Relaxed structures from a DFT study of gaseous Fe(PF3)3; name: tris(trifluorophosphine)iron

They can include metastable forms and fragments. An ion may have rearranged or come apart. Learned potentials proposed many of the starting structures.

The neutral form of Fe(PF3)3 (9 F, 1 Fe and 3 P atoms, triplet), relaxed in ωB97X-D3(BJ):
13
pbc="F F F"
Fe 0.657 -1.021 0.131
F 2.599 1.06 -1.379
P 1.194 0.354 -1.383
F 1.194 -0.061 -2.9
F 0.316 1.641 -1.521
F -0.018 -0.134 3.155
P 0.536 0.327 1.757
F -0.379 1.583 1.574
F 1.81 1.075 2.294
F -2.189 0.148 -0.556
P -1.405 -1.183 -0.308
F -1.904 -1.962 -1.58
F -2.411 -1.827 0.715

The cation of Fe(PF3)3 (9 F, 1 Fe and 3 P atoms, charge +1, quartet), relaxed in ωB97X-D3(BJ):
13
pbc="F F F"
Fe 0.159 0.536 0.491
F -1.528 -2.232 0.834
P -1.042 -1.051 1.699
F -2.346 -0.621 2.399
F -0.316 -1.785 2.842
F 3.085 0.62 -1.126
P 2.172 -0.313 -0.307
F 1.992 -1.496 -1.279
F 3.173 -0.899 0.708
F -2.405 2.266 -0.806
P -1.068 1.596 -1.177
F -1.503 0.653 -2.317
F -0.373 2.727 -1.96

The anion of Fe(PF3)3 (9 F, 1 Fe and 3 P atoms, charge -1, quartet), relaxed in ωB97X-D3(BJ):
13
pbc="F F F"
Fe 0.661 -1.019 0.12
F 2.59 1.077 -1.369
P 1.169 0.347 -1.356
F 1.199 -0.058 -2.901
F 0.344 1.688 -1.602
F -0.102 -0.129 3.113
P 0.532 0.304 1.712
F -0.286 1.67 1.631
F 1.832 0.983 2.345
F -2.293 0.11 -0.509
P -1.365 -1.169 -0.296
F -1.903 -1.922 -1.599
F -2.378 -1.882 0.712
